Relaxed structures from a DFT study of interstitial H near the interface of Si3N4 on the polar faces of GaN

They can include metastable forms and reference structures, such as a clean host or a free molecule. Learned potentials proposed many of the starting structures, and made any amorphous part.

A periodic cell (Ga75H22N146Si50, charge +1), relaxed in r2SCAN:
293
Lattice="11.4786 0 0 -0.4415 11.4701 0 -0.2932 -0.2245 23.9293" pbc="T T T"
H 7.27 10.415 0.074
N 0.005 6.62 0.542
N 9.155 4.393 0.709
N 9.988 1.281 0.783
N 3.793 2.712 0.824
N 0.738 3.537 0.833
N 6.089 4.978 0.761
N 2.114 8.871 0.843
N 10.468 9.662 0.841
N 4.254 11.094 0.786
N 1.611 0.463 0.934
N 6.922 1.985 0.856
N 3.016 5.777 0.884
N 8.264 7.36 0.929
N 5.216 8.082 0.896
N 7.366 10.416 1.076
Ga 8.632 2.53 1.403
Ga 5.626 3.186 1.438
Ga 10.927 4.858 1.424
Ga 4.721 6.266 1.415
Ga 1.741 7.038 1.379
Ga 10.094 7.842 1.357
Ga 0.779 10.18 1.415
Ga 6.476 0.286 1.491
Ga 3.338 0.911 1.472
Ga 0.315 1.706 1.47
Ga 2.537 4.075 1.465
Ga 7.812 5.568 1.457
Ga 3.872 9.342 1.504
Ga 9.161 10.967 1.482
Ga 6.951 8.617 1.564
N 10.934 4.828 3.346
N 10.075 7.846 3.321
N 6.49 0.203 3.44
N 3.433 0.952 3.417
N 0.315 1.748 3.415
N 8.73 2.524 3.376
N 5.603 3.27 3.393
N 2.531 4.005 3.409
N 7.839 5.555 3.381
N 4.779 6.319 3.383
N 1.66 7.092 3.358
N 3.872 9.367 3.42
N 0.777 10.13 3.383
N 9.176 10.929 3.414
N 6.964 8.614 3.471
Ga 1.648 0.452 4.027
Ga 6.951 2.003 4.015
Ga 3.857 2.741 4.049
Ga 0.771 3.523 4.034
Ga 9.174 4.29 4.02
Ga 6.069 5.038 4.031
Ga 2.993 5.808 3.991
Ga -0.085 6.599 4.024
Ga 8.316 7.34 4.023
Ga 2.089 8.863 4.035
Ga 10.501 9.635 4.021
Ga 10.041 1.248 4.057
Ga 5.194 8.084 4.065
Ga 7.4 10.421 4.056
Ga 4.302 11.158 4.077
N 1.663 0.456 5.988
N 10.065 1.229 6.004
N 6.971 1.989 5.972
N 3.871 2.744 5.993
N 0.786 3.516 5.979
N 9.192 4.286 5.963
N 6.09 5.036 5.971
N 2.998 5.804 5.952
N -0.089 6.582 5.969
N 8.319 7.348 5.963
N 5.201 8.096 5.996
N 2.105 8.875 5.979
N 10.509 9.644 5.969
N 7.42 10.413 5.995
N 4.311 11.161 6.015
Ga 6.527 0.208 6.625
Ga 3.42 0.966 6.643
Ga 0.358 1.735 6.649
Ga 8.732 2.501 6.61
Ga 5.642 3.251 6.611
Ga 2.553 4.028 6.618
Ga 10.958 4.794 6.611
Ga 7.858 5.561 6.578
Ga 4.76 6.302 6.607
Ga 1.689 7.084 6.598
Ga 10.08 7.873 6.616
Ga 6.978 8.62 6.591
Ga 3.871 9.37 6.621
Ga 0.788 10.149 6.644
Ga 9.19 10.909 6.631
N 7.865 5.569 8.51
N 1.706 7.085 8.537
N 6.986 8.622 8.53
N 6.53 0.192 8.578
N 3.432 0.967 8.593
N 0.379 1.729 8.616
N 8.743 2.5 8.556
N 5.649 3.24 8.557
N 2.565 4.019 8.571
N 10.981 4.791 8.558
N 4.776 6.289 8.552
N 10.097 7.901 8.562
N 3.882 9.355 8.556
N 0.808 10.148 8.61
N 9.203 10.907 8.585
Ga 9.191 4.305 9.133
Ga -0.064 6.601 9.145
Ga 8.324 7.353 9.132
Ga 5.225 8.083 9.144
Ga 10.074 1.228 9.201
Ga 6.977 1.978 9.192
Ga 3.884 2.75 9.226
Ga 6.117 5.019 9.162
Ga 3.004 5.801 9.201
Ga 2.127 8.853 9.221
Ga 7.431 10.394 9.191
Ga 4.303 11.138 9.186
Ga 1.696 0.443 9.299
Ga 0.822 3.515 9.252
Ga 10.534 9.677 9.291
N 8.348 7.374 11.045
N 10.062 1.243 11.137
N 9.196 4.345 11.052
N 6.144 4.983 11.111
N 3.011 5.799 11.147
N -0.057 6.633 11.063
N 5.253 8.047 11.078
N 4.272 11.089 11.12
N 6.988 1.954 11.155
N 3.894 2.753 11.181
N 0.83 3.528 11.249
N 2.153 8.82 11.171
N 7.431 10.39 11.152
N 1.718 0.428 11.283
N 10.556 9.739 11.32
Ga 10.958 4.866 11.649
Ga 6.478 0.146 11.706
Ga 8.768 2.566 11.68
Ga 7.872 5.622 11.721
Ga 4.804 6.256 11.695
Ga 10.096 7.896 11.733
Ga 7.006 8.588 11.703
Ga 3.935 9.277 11.749
Ga 5.671 3.214 11.764
Ga 1.679 7.045 11.807
Ga 3.494 0.959 11.872
Ga 0.345 1.712 11.856
Ga 2.61 4.05 11.912
Ga 9.127 10.998 11.862
Ga 0.937 10.092 11.988
H 0.186 1.546 13.394
N 6.117 -0.035 13.537
H 3.812 1.13 13.45
N 8.922 2.958 13.527
N 10.8 5.188 13.583
N 8.091 5.777 13.641
N 5.043 6.105 13.588
N 10.02 7.807 13.632
N 7.012 8.29 13.597
N 1.429 7.089 13.74
N 4.093 8.658 13.74
N 2.996 4.281 13.797
N 9.037 -0.024 13.897
N 5.612 3.127 13.854
N 1.64 9.772 13.904
H -0.004 4.525 13.99
H 6.592 3.365 14.053
Si 9.155 4.564 14.078
H 4.282 9.601 14.116
Si 8.423 7.417 14.152
Si 5.529 7.611 14.193
Si 4.617 4.647 14.338
Si -0.199 6.818 14.259
H 0.499 2.69 14.415
H 9.352 10.952 14.429
Si 5.629 1.311 14.547
Si 2.426 8.298 14.464
Si 6.982 11.148 14.6
Si 8.847 1.701 14.662
N 0.6 3.402 15.145
Si 0.968 10.57 15.177
N 7.281 1.352 15.251
Si 2.212 3.923 15.271
N 1.594 0.783 15.403
N 10.733 10.608 15.53
N 9.228 4.308 15.746
N 10.149 1.827 15.796
N 3.411 2.759 15.831
N 4.688 0.463 15.884
N 5.724 7.644 15.906
N 8.494 7.844 15.863
N 6.618 10.167 15.927
N -0.353 6.774 16.01
Si -0.054 0.781 16.112
Si 10.645 3.439 16.15
N 4.776 4.847 16.059
Si 3.061 1.177 16.22
N 2.838 8.012 16.164
H 9.075 5.103 16.351
N 2.011 5.254 16.409
Si 7.066 8.583 16.448
N 1.312 10.007 16.83
Si 4.631 3.353 16.936
Si 9.839 7.569 16.89
Si 4.409 7.93 16.901
Si 5.298 10.87 16.909
H 6.519 2.059 17.061
Si 0.544 5.748 17.145
Si 3.521 5.4 17.188
Si -0.353 10.186 17.176
N 4.253 9.583 17.505
N -0.354 4.207 17.583
Si 2.522 9.164 17.578
N 5.771 2.372 17.686
N -0.113 0.317 17.804
H 6.857 6.029 17.836
N 2.601 1.365 17.859
N 10.335 8.924 17.896
N 9.443 6.432 18.103
N 4.117 6.698 18.105
N 6.83 0.117 18.173
H 1.996 0.656 18.247
N 3.61 4.006 18.171
N 7.098 8.771 18.16
N 0.645 6.746 18.582
Si 7.967 5.986 18.8
N 9.63 2.233 18.872
Si 2.804 2.72 18.876
Si 7.378 10.38 18.881
H 8.62 2.2 18.962
Si 10.089 3.899 18.988
Si 10.41 0.729 19.175
Si 5.873 1.291 19.152
N 2.113 8.858 19.324
N 8.406 4.44 19.373
Si 10.618 6.506 19.385
N 9.008 10.72 19.387
Si 10.116 9.339 19.589
Si 6.549 8.136 19.725
Si 4.323 6.275 19.828
Si 1.639 7.273 19.931
N 5.037 -0.149 19.978
N 4.034 2.187 19.959
N 1.533 3.092 19.962
N 10.996 4.947 20.048
N 5.473 4.886 20.172
N 7.543 6.862 20.246
N 2.613 5.883 20.287
N 9.926 7.802 20.308
N 4.94 7.915 20.278
N 6.714 9.746 20.35
N 2.228 0.319 20.445
N 6.492 2.459 20.373
Si 7.158 4.044 20.455
Si 1.205 4.665 20.616
N -0.04 9.955 20.575
Si 1.735 10.077 20.566
N 11.116 1.086 20.675
Si 4.962 3.333 20.744
Si 3.846 0.683 20.784
Si 4.804 9.696 20.825
Si 1.204 1.625 20.909
H -0.415 10.78 21.071
N 0.694 7.332 21.547
Si 8.726 7.342 21.487
H 0.143 8.188 21.53
N 3.129 9.848 21.687
Si 7.268 10.03 21.985
N 7.357 4.288 22.197
N 8.365 0.194 22.296
H 7.556 0.822 22.265
N 0.769 4.761 22.321
N 9.564 5.953 22.338
N 4.492 3.603 22.376
N 8.22 8.681 22.372
N 5.522 10.078 22.434
N 4.105 0.921 22.46
N 1.669 2.227 22.491
N 10.111 2.871 22.607
H 5.462 6.095 22.551
Si -0.161 6.18 22.656
H 10.953 0.202 22.823
Si 9.768 1.076 22.904
Si 8.962 4.317 22.864
Si 5.762 4.703 22.941
Si 3.411 2.37 23.033
Si 0.363 3.258 23.029
Si 4.046 10.796 22.968
H 7.92 7.313 23.848
H 4.967 7.924 23.806
H 1.88 8.649 23.75
H 10.075 9.457 23.751

A periodic cell (Ga75H22N146Si50, charge -1), relaxed in r2SCAN:
293
Lattice="11.4786 0 0 -0.4415 11.4701 0 -0.2932 -0.2245 23.9293" pbc="T T T"
H 7.281 10.435 0.081
N -0.004 6.619 0.543
N 9.144 4.394 0.72
N 9.973 1.289 0.81
N 3.784 2.713 0.825
N 0.733 3.536 0.829
N 6.085 4.982 0.765
N 2.106 8.871 0.847
N 10.462 9.667 0.846
N 4.25 11.094 0.789
N 1.609 0.458 0.921
N 6.916 1.989 0.872
N 3.011 5.779 0.879
N 8.259 7.366 0.933
N 5.211 8.084 0.9
N 7.361 10.422 1.085
Ga 10.093 7.843 1.345
Ga 8.624 2.539 1.411
Ga 5.613 3.188 1.43
Ga 10.924 4.858 1.413
Ga 4.71 6.265 1.409
Ga 1.736 7.035 1.366
Ga 0.778 10.195 1.413
Ga 6.462 0.289 1.485
Ga 3.319 0.908 1.463
Ga 0.325 1.695 1.459
Ga 2.53 4.08 1.453
Ga 7.807 5.573 1.452
Ga 3.863 9.345 1.499
Ga 9.157 10.972 1.486
Ga 6.946 8.622 1.559
N 10.93 4.829 3.346
N 10.069 7.848 3.321
N 6.484 0.204 3.444
N 3.433 0.954 3.422
N 0.308 1.752 3.419
N 8.722 2.528 3.391
N 5.596 3.274 3.396
N 2.525 4.005 3.409
N 7.834 5.559 3.384
N 4.776 6.323 3.386
N 1.654 7.093 3.359
N 3.867 9.368 3.422
N 0.771 10.125 3.393
N 9.172 10.93 3.423
N 6.958 8.618 3.473
Ga 1.643 0.452 4.012
Ga 6.942 2.006 4.01
Ga 3.85 2.741 4.045
Ga 0.766 3.523 4.027
Ga 9.171 4.294 4.018
Ga 6.063 5.04 4.028
Ga 2.987 5.808 3.978
Ga -0.09 6.601 4.018
Ga 8.312 7.343 4.018
Ga 2.082 8.863 4.032
Ga 10.498 9.635 4.021
Ga 10.039 1.252 4.054
Ga 5.188 8.086 4.061
Ga 7.395 10.425 4.053
Ga 4.295 11.161 4.074
N 2.994 5.805 5.949
N 1.658 0.457 5.986
N 10.06 1.229 6.008
N 6.965 1.99 5.973
N 3.866 2.745 5.996
N 0.781 3.518 5.98
N 9.188 4.289 5.965
N 6.087 5.037 5.972
N -0.094 6.583 5.969
N 8.315 7.35 5.964
N 5.197 8.097 5.998
N 2.102 8.875 5.982
N 10.504 9.644 5.973
N 7.415 10.415 5.998
N 4.307 11.161 6.018
Ga 6.522 0.209 6.625
Ga 3.415 0.967 6.64
Ga 0.355 1.736 6.645
Ga 8.728 2.503 6.607
Ga 5.636 3.252 6.61
Ga 2.549 4.029 6.615
Ga 10.955 4.795 6.611
Ga 7.853 5.563 6.577
Ga 4.755 6.303 6.604
Ga 1.686 7.084 6.596
Ga 10.076 7.873 6.616
Ga 6.974 8.621 6.591
Ga 3.866 9.37 6.622
Ga 0.785 10.15 6.641
Ga 9.186 10.909 6.632
N 7.861 5.569 8.51
N 1.703 7.085 8.537
N 6.983 8.623 8.531
N 6.527 0.193 8.579
N 3.429 0.967 8.593
N 0.376 1.729 8.615
N 8.739 2.502 8.556
N 5.645 3.241 8.557
N 2.562 4.02 8.57
N 10.979 4.791 8.558
N 4.773 6.289 8.55
N 10.095 7.901 8.563
N 3.878 9.356 8.558
N 0.804 10.147 8.608
N 9.199 10.906 8.587
Ga 9.189 4.307 9.135
Ga -0.065 6.601 9.148
Ga 8.321 7.353 9.133
Ga 5.221 8.082 9.147
Ga 10.07 1.228 9.202
Ga 6.973 1.98 9.194
Ga 3.88 2.75 9.23
Ga 6.113 5.019 9.166
Ga 3.001 5.801 9.205
Ga 2.124 8.854 9.226
Ga 7.428 10.395 9.197
Ga 4.3 11.138 9.191
Ga 1.692 0.441 9.3
Ga 0.82 3.515 9.255
Ga 10.533 9.677 9.297
N 8.347 7.373 11.043
N 10.058 1.242 11.136
N 9.196 4.346 11.052
N 6.142 4.981 11.111
N 3.008 5.8 11.145
N -0.057 6.632 11.063
N 5.25 8.046 11.077
N 4.271 11.088 11.123
N 6.986 1.957 11.153
N 3.891 2.752 11.178
N 0.828 3.527 11.248
N 2.152 8.821 11.173
N 7.428 10.391 11.156
N 1.711 0.424 11.277
N 10.555 9.739 11.323
Ga 6.474 0.151 11.716
Ga 8.766 2.568 11.682
Ga 10.959 4.865 11.659
Ga 7.87 5.622 11.73
Ga 4.8 6.254 11.704
Ga 10.095 7.893 11.739
Ga 7.003 8.586 11.707
Ga 5.665 3.212 11.776
Ga 1.678 7.045 11.819
Ga 3.934 9.276 11.761
Ga 3.484 0.959 11.88
Ga 0.344 1.71 11.857
Ga 2.608 4.052 11.931
Ga 9.125 10.997 11.874
Ga 0.94 10.091 12.008
H 3.754 1.112 13.446
H 0.186 1.535 13.39
N 6.123 -0.012 13.546
N 8.928 2.958 13.524
N 10.806 5.188 13.587
N 8.097 5.773 13.642
N 5.048 6.102 13.588
N 10.02 7.807 13.63
N 7.014 8.283 13.591
N 1.425 7.1 13.739
N 4.097 8.66 13.736
N 2.987 4.284 13.791
N 9.045 -0.024 13.899
N 5.612 3.126 13.852
N 1.648 9.78 13.909
H 0.003 4.527 14.002
H 6.589 3.374 14.053
Si 9.162 4.564 14.085
H 4.285 9.598 14.125
Si 8.425 7.417 14.158
Si 5.532 7.605 14.196
Si 4.597 4.648 14.34
Si -0.197 6.824 14.27
H 0.508 2.679 14.426
H 9.36 10.953 14.438
Si 2.427 8.299 14.475
Si 5.644 1.323 14.58
Si 6.988 11.155 14.608
Si 8.861 1.706 14.667
N 0.607 3.402 15.142
Si 0.975 10.566 15.193
N 7.298 1.359 15.263
Si 2.225 3.915 15.268
N 1.598 0.781 15.406
N 10.741 10.598 15.535
N 9.233 4.299 15.748
N 10.164 1.826 15.789
N 3.427 2.745 15.826
N 4.701 0.462 15.892
N 5.728 7.645 15.901
N 8.493 7.845 15.859
N 6.63 10.167 15.925
N -0.357 6.779 16.011
Si -0.049 0.769 16.122
N 4.769 4.84 16.059
Si 3.063 1.178 16.233
Si 10.659 3.44 16.157
N 2.844 8.014 16.16
H 9.086 5.093 16.36
N 2.007 5.254 16.406
Si 7.069 8.582 16.454
N 1.321 10.003 16.841
Si 4.619 3.345 16.947
Si 9.835 7.58 16.903
Si 4.412 7.929 16.9
Si 5.311 10.865 16.921
H 6.51 2.058 17.07
Si 3.515 5.397 17.189
Si 0.545 5.756 17.153
Si -0.351 10.174 17.198
N 4.271 9.582 17.497
N -0.354 4.221 17.581
Si 2.536 9.162 17.594
N 5.772 2.374 17.701
N -0.121 0.314 17.798
H 6.847 6.024 17.823
N 2.606 1.366 17.866
N 10.321 8.921 17.903
N 9.427 6.423 18.089
N 4.128 6.692 18.098
N 6.857 0.115 18.175
N 3.598 4.006 18.174
N 7.09 8.765 18.161
H 2.077 0.626 18.301
N 0.627 6.757 18.587
H 8.652 2.21 18.672
Si 7.951 5.987 18.794
N 9.643 2.24 18.877
Si 2.787 2.727 18.885
Si 7.404 10.368 18.892
Si 10.081 3.905 18.991
Si 10.388 0.727 19.161
Si 5.903 1.281 19.161
N 2.19 8.844 19.315
N 8.388 4.435 19.358
Si 10.591 6.521 19.388
N 9.018 10.714 19.395
Si 6.537 8.128 19.729
Si 10.191 9.337 19.657
Si 4.308 6.274 19.827
N 1.476 3.094 19.934
Si 1.628 7.293 19.935
N 5.052 -0.13 19.979
N 3.991 2.21 19.995
N 10.971 4.957 20.049
N 5.457 4.883 20.181
N 7.505 6.838 20.245
N 2.597 5.882 20.271
N 9.889 7.783 20.315
N 4.928 7.914 20.282
N 2.243 0.329 20.434
N 6.478 2.457 20.387
N 6.711 9.738 20.351
Si 7.15 4.039 20.452
Si 1.181 4.671 20.603
N 0.014 9.865 20.556
Si 1.677 10.077 20.554
N 11.166 0.971 20.665
Si 3.847 0.685 20.786
Si 4.95 3.335 20.751
Si 4.781 9.694 20.824
H -0.105 -0.035 20.921
Si 1.226 1.629 20.896
Si 8.705 7.331 21.471
H 0.18 8.213 21.514
N 0.699 7.327 21.56
N 3.124 9.863 21.678
Si 7.254 10.012 21.988
N 7.351 4.283 22.201
N 8.351 0.182 22.323
H 7.536 0.802 22.284
N 0.752 4.76 22.315
N 9.549 5.947 22.348
N 4.491 3.608 22.39
N 8.175 8.648 22.389
N 5.512 10.074 22.437
N 4.107 0.925 22.468
N 1.667 2.241 22.479
N 10.095 2.873 22.611
H 5.467 6.102 22.561
Si -0.171 6.187 22.633
H 10.932 0.237 22.841
Si 9.744 1.085 22.931
Si 8.96 4.312 22.864
Si 5.761 4.705 22.937
Si 3.4 2.372 23.027
Si 0.353 3.257 23.018
Si 4.03 10.792 22.958
H 7.919 7.333 23.85
H 4.962 7.929 23.81
H 1.865 8.656 23.753
H 10.086 9.471 23.754

A periodic cell (Ga75H22N146Si50, charge +1), relaxed in r2SCAN:
293
Lattice="11.4786 0 0 -0.4415 11.4701 0 -0.2932 -0.2245 23.9293" pbc="T T T"
H 7.207 10.426 0.006
N 10.099 1.253 0.418
N 0.045 6.64 0.547
N 6.662 2.068 0.619
N 9.169 4.445 0.673
N 0.734 3.593 0.828
N 6.196 5.074 0.803
N 3.092 5.796 0.836
N 2.162 8.863 0.824
N 10.542 9.688 0.76
N 4.276 11.057 0.798
N 1.7 0.489 0.869
N 4.041 2.712 0.917
N 8.325 7.439 0.916
N 5.269 8.117 0.895
N 7.386 10.492 0.999
Ga 8.673 2.546 1.12
Ga 2.626 4.059 1.3
Ga 10.161 7.876 1.333
Ga 9.213 11.009 1.311
Ga 0.317 1.769 1.365
Ga 10.958 4.905 1.417
Ga 4.767 6.312 1.413
Ga 1.792 7.016 1.36
Ga 0.838 10.16 1.386
Ga 6.459 0.299 1.458
Ga 3.448 0.958 1.496
Ga 7.898 5.656 1.482
Ga 6.998 8.678 1.545
Ga 3.902 9.324 1.527
Ga 5.718 3.408 1.699
N 8.726 2.516 3.164
N 0.339 1.752 3.316
N 2.58 4.006 3.319
N 10.955 4.846 3.335
N 1.693 7.103 3.34
N 10.118 7.879 3.297
N 0.818 10.163 3.327
N 9.207 10.957 3.284
N 6.513 0.25 3.385
N 3.454 0.966 3.417
N 7.885 5.598 3.394
N 4.818 6.343 3.385
N 6.997 8.649 3.45
N 3.901 9.383 3.43
N 5.681 3.319 3.543
Ga 1.663 0.474 4.016
Ga 10.06 1.264 3.959
Ga 7.02 2.008 4.034
Ga 0.817 3.536 3.965
Ga 9.198 4.281 3.959
Ga 3.022 5.804 3.959
Ga -0.056 6.618 4.013
Ga 8.364 7.385 4.023
Ga 2.112 8.872 4.026
Ga 10.527 9.675 3.97
Ga 7.444 10.456 4.006
Ga 3.866 2.765 4.056
Ga 6.125 5.123 4.099
Ga 5.228 8.108 4.07
Ga 4.328 11.175 4.076
N 10.079 1.247 5.922
N 0.811 3.523 5.923
N 9.205 4.278 5.91
N 3.019 5.812 5.929
N 10.526 9.669 5.921
N 7.443 10.434 5.949
N 1.679 0.471 5.963
N 7.007 1.995 5.965
N 3.892 2.757 5.989
N 6.118 5.067 6.009
N -0.073 6.597 5.953
N 8.344 7.369 5.956
N 5.222 8.113 5.995
N 2.118 8.89 5.964
N 4.337 11.178 6.003
Ga 6.552 0.215 6.627
Ga 3.438 0.981 6.64
Ga 0.367 1.752 6.616
Ga 8.765 2.508 6.606
Ga 5.665 3.265 6.609
Ga 2.566 4.041 6.611
Ga 10.976 4.797 6.575
Ga 7.897 5.575 6.58
Ga 4.768 6.323 6.621
Ga 1.708 7.092 6.59
Ga 10.104 7.897 6.604
Ga 7 8.642 6.587
Ga 3.885 9.384 6.62
Ga 0.8 10.163 6.633
Ga 9.209 10.931 6.603
N 8.757 2.502 8.544
N 5.662 3.243 8.549
N 10.989 4.794 8.526
N 7.884 5.573 8.506
N 1.715 7.092 8.527
N 10.108 7.914 8.546
N 6.993 8.635 8.522
N 6.541 0.198 8.572
N 3.441 0.973 8.582
N 0.381 1.735 8.584
N 2.571 4.025 8.559
N 4.78 6.297 8.556
N 3.886 9.363 8.551
N 0.812 10.155 8.591
N 9.21 10.917 8.558
Ga 9.207 4.307 9.135
Ga -0.057 6.604 9.135
Ga 8.334 7.363 9.129
Ga 10.084 1.23 9.201
Ga 6.987 1.984 9.2
Ga 3.892 2.757 9.229
Ga 0.827 3.518 9.245
Ga 6.127 5.025 9.164
Ga 3.006 5.805 9.211
Ga 5.229 8.09 9.152
Ga 2.129 8.862 9.227
Ga 7.442 10.402 9.199
Ga 4.31 11.144 9.191
Ga 1.7 0.449 9.288
Ga 10.541 9.687 9.29
N 8.343 7.375 11.038
N 10.061 1.236 11.135
N 9.198 4.336 11.051
N 6.14 4.98 11.109
N -0.062 6.63 11.052
N 5.242 8.042 11.082
N 4.272 11.089 11.12
N 6.988 1.955 11.159
N 3.894 2.754 11.177
N 0.826 3.522 11.237
N 3.001 5.796 11.15
N 2.143 8.828 11.177
N 7.426 10.391 11.159
N 1.713 0.425 11.263
N 10.551 9.74 11.316
Ga 6.472 0.15 11.725
Ga 8.77 2.559 11.697
Ga 10.959 4.863 11.655
Ga 7.87 5.618 11.717
Ga 4.794 6.243 11.713
Ga 10.091 7.893 11.734
Ga 6.995 8.583 11.71
Ga 5.666 3.213 11.786
Ga 1.671 7.046 11.816
Ga 3.928 9.277 11.761
Ga 3.484 0.961 11.874
Ga 0.347 1.706 11.855
Ga 2.602 4.046 11.936
Ga 9.123 10.995 11.879
Ga 0.929 10.099 12.012
H 0.207 1.502 13.391
H 3.744 1.106 13.45
N 8.935 2.934 13.546
N 6.098 -0.025 13.555
N 10.792 5.181 13.582
N 8.08 5.759 13.63
N 5.012 6.076 13.606
N 9.998 7.802 13.629
N 6.98 8.263 13.595
N 1.402 7.109 13.736
N 4.06 8.658 13.744
N 2.959 4.244 13.808
N 9.021 -0.03 13.928
N 5.582 3.111 13.873
N 1.584 9.799 13.949
H -0.014 4.517 14
H 6.556 3.357 14.094
Si 9.147 4.554 14.079
Si 8.4 7.4 14.146
H 4.265 9.594 14.13
Si 5.493 7.585 14.195
Si -0.217 6.815 14.26
H 0.453 2.642 14.438
Si 4.562 4.623 14.369
Si 2.386 8.313 14.481
H 9.325 10.946 14.474
Si 5.599 1.305 14.589
Si 6.957 11.144 14.624
Si 8.83 1.692 14.703
N 0.556 3.378 15.142
Si 0.914 10.581 15.242
N 7.258 1.345 15.289
Si 2.181 3.871 15.274
N 1.533 0.787 15.518
N 10.684 10.616 15.64
N 9.203 4.302 15.745
N 4.654 0.429 15.914
N 10.102 1.811 15.884
N 3.369 2.707 15.871
N 5.684 7.614 15.905
N 8.465 7.827 15.853
N 6.587 10.141 15.933
N -0.381 6.755 16.007
N 4.715 4.796 16.104
Si 10.618 3.433 16.16
N 2.8 8.012 16.171
Si -0.102 0.776 16.253
Si 3.023 1.147 16.312
H 9.049 5.092 16.358
N 1.962 5.22 16.401
Si 7.029 8.547 16.437
Si 9.81 7.551 16.881
Si 4.369 7.891 16.906
N 1.294 10.006 16.89
Si 5.258 10.828 16.92
Si 4.539 3.307 17.003
H 6.417 2.021 17.096
Si 0.51 5.72 17.146
Si 3.449 5.351 17.218
Si -0.365 10.167 17.265
N 4.242 9.541 17.541
N 11.079 4.181 17.601
Si 2.506 9.136 17.604
N 5.694 2.329 17.753
H 6.801 6.032 17.85
N 10.317 8.878 17.908
N -0.158 0.284 17.964
N 2.626 1.312 17.977
N 9.403 6.406 18.077
N 4.058 6.662 18.11
N 7.056 8.71 18.15
N 6.821 0.073 18.182
N 3.5 3.963 18.225
H 2.073 0.569 18.38
H 8.726 2.15 18.45
N 0.616 6.709 18.587
Si 7.933 5.982 18.788
Si 7.343 10.303 18.859
N 9.579 2.176 19.003
Si 2.691 2.693 18.994
Si 10.049 3.851 19.019
Si 5.912 1.233 19.174
Si 10.279 0.647 19.315
N 8.352 4.412 19.317
N 2.115 8.817 19.347
Si 10.576 6.466 19.36
N 8.948 10.608 19.422
Si 10.111 9.262 19.602
Si 6.487 8.078 19.719
Si 4.262 6.232 19.831
Si 1.613 7.227 19.943
N 4.96 -0.076 20.013
N 1.308 2.97 20.012
N 10.921 4.926 20.067
N 3.818 2.308 20.219
N 5.421 4.876 20.21
N 2.562 5.814 20.29
N 7.514 6.843 20.255
N 9.924 7.739 20.296
N 4.884 7.877 20.283
N 6.62 9.713 20.314
N 6.444 2.439 20.394
Si 7.133 4.029 20.426
N 2.151 0.292 20.601
Si 1.113 4.59 20.628
N -0.034 9.87 20.562
Si 1.713 10.039 20.587
Si 4.947 3.336 20.812
Si 4.775 9.687 20.8
Si 3.773 0.757 20.894
N 10.858 0.887 20.979
H -0.42 10.692 21.042
Si 1.007 1.525 21.061
Si 8.729 7.361 21.457
H 0.157 8.179 21.522
N 0.724 7.331 21.569
N 3.128 9.826 21.713
Si 7.264 10.041 21.906
H 7.503 0.865 22.011
N 8.322 0.255 22.096
N 7.415 4.376 22.148
N 0.756 4.744 22.335
N 8.256 8.738 22.319
Si 9.767 1.263 22.377
N 9.587 6.039 22.369
N 5.547 10.007 22.432
N 4.278 0.859 22.546
N 9.993 3.032 22.483
N 4.849 3.555 22.517
N 1.178 1.942 22.645
Si -0.127 6.197 22.647
H 5.509 6.18 22.587
Si 8.983 4.43 22.81
Si 0.264 3.252 23.015
Si 5.921 4.815 22.958
Si 4.082 10.69 22.97
Si 4.778 2.16 23.467
H 1.946 8.623 23.732
H 10.16 9.428 23.668
H 1.425 0.505 23.786
H 7.983 7.371 23.83
H 5.002 7.962 23.804
